Relaxed structures: R3m MoS2(0001) on P-3m1 SrZn2P2(0001)

7 cells of MoS2(0001) on 4 of SrZn2P2(0001), with [1-540] along [11-20]; the film is strained by −3.2% and −3.2% in the plane and +1.9% along its normal. The learned potential PET-MAD placed the film on the substrate, for up to three pairs of terminations. DFT then relaxed up to 6 Å on each side of the interface, with the rest of the substrate held and the rest of the film rigid, and the same atoms of each slab alone.

The interface (28 Mo, 32 P, 56 S, 16 Sr and 32 Zn atoms), relaxed in r2SCAN+rVV10:
164
Lattice="8.1361 0 0 -4.0681 7.0461 0 0 0 64" pbc="T T F"
Zn 2.032 1.176 6.565
Zn 6.1 1.176 6.565
Zn -0.002 4.699 6.565
Zn 4.066 4.699 6.565
P -0.003 2.349 6.912
P 4.065 2.349 6.912
P -2.037 5.872 6.912
P 2.031 5.872 6.912
Sr 4.066 0.001 8.979
Sr 8.134 0.001 8.979
Sr 2.032 3.524 8.979
Sr 6.1 3.524 8.979
P 2.033 1.174 10.914
P 6.101 1.174 10.914
P -0.001 4.697 10.914
P 4.067 4.697 10.914
Zn 0 2.349 11.578
Zn 4.068 2.349 11.578
Zn -2.034 5.872 11.578
Zn 2.034 5.872 11.578
Zn 2.034 1.174 13.421
Zn 6.102 1.174 13.421
Zn 0 4.697 13.421
Zn 4.068 4.697 13.421
P 0 2.349 14.088
P 4.068 2.349 14.088
P -2.034 5.872 14.088
P 2.034 5.872 14.088
Sr 0 0 16.039
Sr 4.068 0 16.039
Sr -2.034 3.523 16.039
Sr 2.034 3.523 16.039
P 2.034 1.174 17.99
P 6.102 1.174 17.99
P 0 4.697 17.99
P 4.068 4.697 17.99
Zn 0 2.349 18.657
Zn 4.068 2.349 18.657
Zn -2.034 5.872 18.657
Zn 2.034 5.872 18.657
Zn 2.034 1.174 20.5
Zn 6.102 1.174 20.5
Zn 0 4.697 20.5
Zn 4.068 4.697 20.5
P 0 2.349 21.167
P 4.068 2.349 21.167
P -2.034 5.872 21.167
P 2.034 5.872 21.167
Sr 0 0 23.118
Sr 4.068 0 23.118
Sr -2.034 3.523 23.118
Sr 2.034 3.523 23.118
P 2.034 1.174 25.069
P 6.102 1.174 25.069
P 0 4.697 25.069
P 4.068 4.697 25.069
Zn 0 2.349 25.736
Zn 4.068 2.349 25.736
Zn -2.034 5.872 25.736
Zn 2.034 5.872 25.736
Zn 2.034 1.174 27.579
Zn 6.102 1.174 27.579
Zn 0 4.697 27.579
Zn 4.068 4.697 27.579
P 0.003 2.347 28.242
P 4.071 2.346 28.242
P -2.032 5.87 28.242
P 2.037 5.87 28.237
Sr 2.039 3.53 30.191
Sr 6.1 3.522 30.188
Sr 0.004 7.037 30.191
Sr 4.059 7.045 30.191
P 2.032 1.177 32.22
P 6.087 1.168 32.225
P 0 4.695 32.222
P 4.061 4.709 32.215
Zn -0.004 2.344 32.61
Zn 4.067 2.357 32.622
Zn -2.037 5.874 32.622
Zn 2.031 5.864 32.721
S 3.816 0.657 35.55
S 2.066 5.692 35.537
S -3.155 6.688 35.548
S 6.725 1.673 35.575
S 1.478 2.67 35.553
S 4.401 3.658 35.565
S -0.849 4.677 35.575
Mo 2.07 0.99 37.14
Mo 2.651 4.009 37.137
Mo 0.324 6.022 37.142
Mo 3.235 7.03 37.14
Mo 4.979 1.991 37.159
Mo -0.254 3.007 37.165
Mo -2.584 5.013 37.157
S 3.809 0.648 38.735
S 6.722 1.654 38.746
S 1.497 2.669 38.736
S 4.386 3.671 38.74
S -0.837 4.687 38.745
S 2.07 5.686 38.725
S -3.164 6.698 38.734
S 5.557 0.324 41.875
S 0.327 1.331 41.875
S 3.232 2.337 41.875
S 6.138 3.344 41.875
S 0.908 4.35 41.875
S 3.813 5.357 41.875
S -1.417 6.364 41.875
Mo 3.814 0.66 43.461
Mo 6.72 1.667 43.461
Mo 1.49 2.673 43.461
Mo 4.396 3.68 43.461
Mo -0.835 4.686 43.461
Mo 2.071 5.693 43.461
Mo -3.159 6.7 43.461
S 5.558 0.325 45.047
S 0.327 1.331 45.047
S 3.233 2.338 45.047
S 6.139 3.345 45.047
S 0.909 4.351 45.047
S 3.814 5.358 45.047
S -1.416 6.364 45.047
S 2.07 0.995 48.194
S 4.976 2.002 48.194
S -0.255 3.008 48.194
S 2.651 4.015 48.194
S -2.579 5.021 48.194
S 0.327 6.028 48.194
S 3.232 7.035 48.194
Mo 5.558 0.325 49.779
Mo 0.328 1.331 49.779
Mo 3.233 2.338 49.779
Mo 6.139 3.344 49.779
Mo 0.909 4.351 49.779
Mo 3.814 5.357 49.779
Mo -1.416 6.364 49.779
S 2.071 0.996 51.365
S 4.977 2.002 51.365
S -0.254 3.009 51.365
S 2.652 4.016 51.365
S -2.578 5.022 51.365
S 0.327 6.029 51.365
S 3.233 7.035 51.365
S 3.802 0.653 54.395
S 6.708 1.66 54.395
S 1.478 2.666 54.395
S 4.383 3.673 54.395
S -0.847 4.68 54.395
S 2.059 5.686 54.395
S -3.172 6.693 54.395
Mo 2.061 0.988 55.98
Mo 4.966 1.994 55.98
Mo -0.264 3.001 55.98
Mo 2.642 4.007 55.98
Mo -2.588 5.014 55.98
Mo 0.317 6.021 55.98
Mo 3.223 7.027 55.98
S 3.804 0.653 57.568
S 6.71 1.66 57.568
S 1.479 2.666 57.568
S 4.385 3.673 57.568
S -0.845 4.68 57.568
S 2.06 5.686 57.568
S -3.17 6.693 57.568

The strained slab of R3m MoS2(0001) alone (28 Mo and 56 S atoms), relaxed in r2SCAN+rVV10:
84
Lattice="8.1361 0 0 -4.0681 7.0461 0 0 0 35.84" pbc="T T F"
S 3.82 0.634 6.97
S 6.725 1.64 6.969
S 1.495 2.647 6.969
S 4.4 3.653 6.969
S -0.83 4.66 6.969
S 2.076 5.667 6.969
S -3.154 6.673 6.969
Mo 2.074 0.968 8.556
Mo 4.98 1.974 8.556
Mo -0.25 2.981 8.555
Mo 2.656 3.987 8.555
Mo -2.575 4.994 8.556
Mo 0.331 6 8.556
Mo 3.237 7.007 8.556
S 3.818 0.633 10.141
S 6.724 1.64 10.141
S 1.494 2.647 10.141
S 4.399 3.653 10.142
S -0.831 4.66 10.142
S 2.075 5.667 10.141
S -3.156 6.673 10.141
S 5.561 0.297 13.179
S 0.331 1.304 13.179
S 3.237 2.31 13.179
S 6.143 3.317 13.179
S 0.912 4.324 13.179
S 3.818 5.33 13.179
S -1.412 6.337 13.179
Mo 3.819 0.633 14.764
Mo 6.725 1.64 14.764
Mo 1.494 2.647 14.764
Mo 4.4 3.653 14.764
Mo -0.83 4.66 14.764
Mo 2.075 5.666 14.764
Mo -3.155 6.673 14.764
S 5.562 0.298 16.35
S 0.332 1.305 16.35
S 3.238 2.311 16.35
S 6.143 3.318 16.35
S 0.913 4.324 16.35
S 3.819 5.331 16.35
S -1.412 6.338 16.35
S 2.074 0.968 19.497
S 4.98 1.975 19.497
S -0.25 2.982 19.497
S 2.656 3.988 19.497
S -2.575 4.995 19.497
S 0.331 6.001 19.497
S 3.237 7.008 19.497
Mo 5.562 0.298 21.082
Mo 0.332 1.304 21.082
Mo 3.238 2.311 21.082
Mo 6.144 3.318 21.082
Mo 0.913 4.324 21.082
Mo 3.819 5.331 21.082
Mo -1.412 6.337 21.082
S 2.075 0.969 22.668
S 4.981 1.976 22.668
S -0.249 2.982 22.668
S 2.657 3.989 22.668
S -2.574 4.995 22.668
S 0.332 6.002 22.668
S 3.238 7.009 22.668
S 3.807 0.626 25.698
S 6.712 1.633 25.698
S 1.482 2.64 25.698
S 4.388 3.646 25.698
S -0.843 4.653 25.698
S 2.063 5.659 25.698
S -3.167 6.666 25.698
Mo 2.065 0.961 27.283
Mo 4.971 1.968 27.283
Mo -0.259 2.974 27.283
Mo 2.646 3.981 27.283
Mo -2.584 4.987 27.283
Mo 0.322 5.994 27.283
Mo 3.228 7 27.283
S 3.808 0.626 28.871
S 6.714 1.633 28.871
S 1.484 2.64 28.871
S 4.389 3.646 28.871
S -0.841 4.653 28.871
S 2.065 5.659 28.871
S -3.166 6.666 28.871
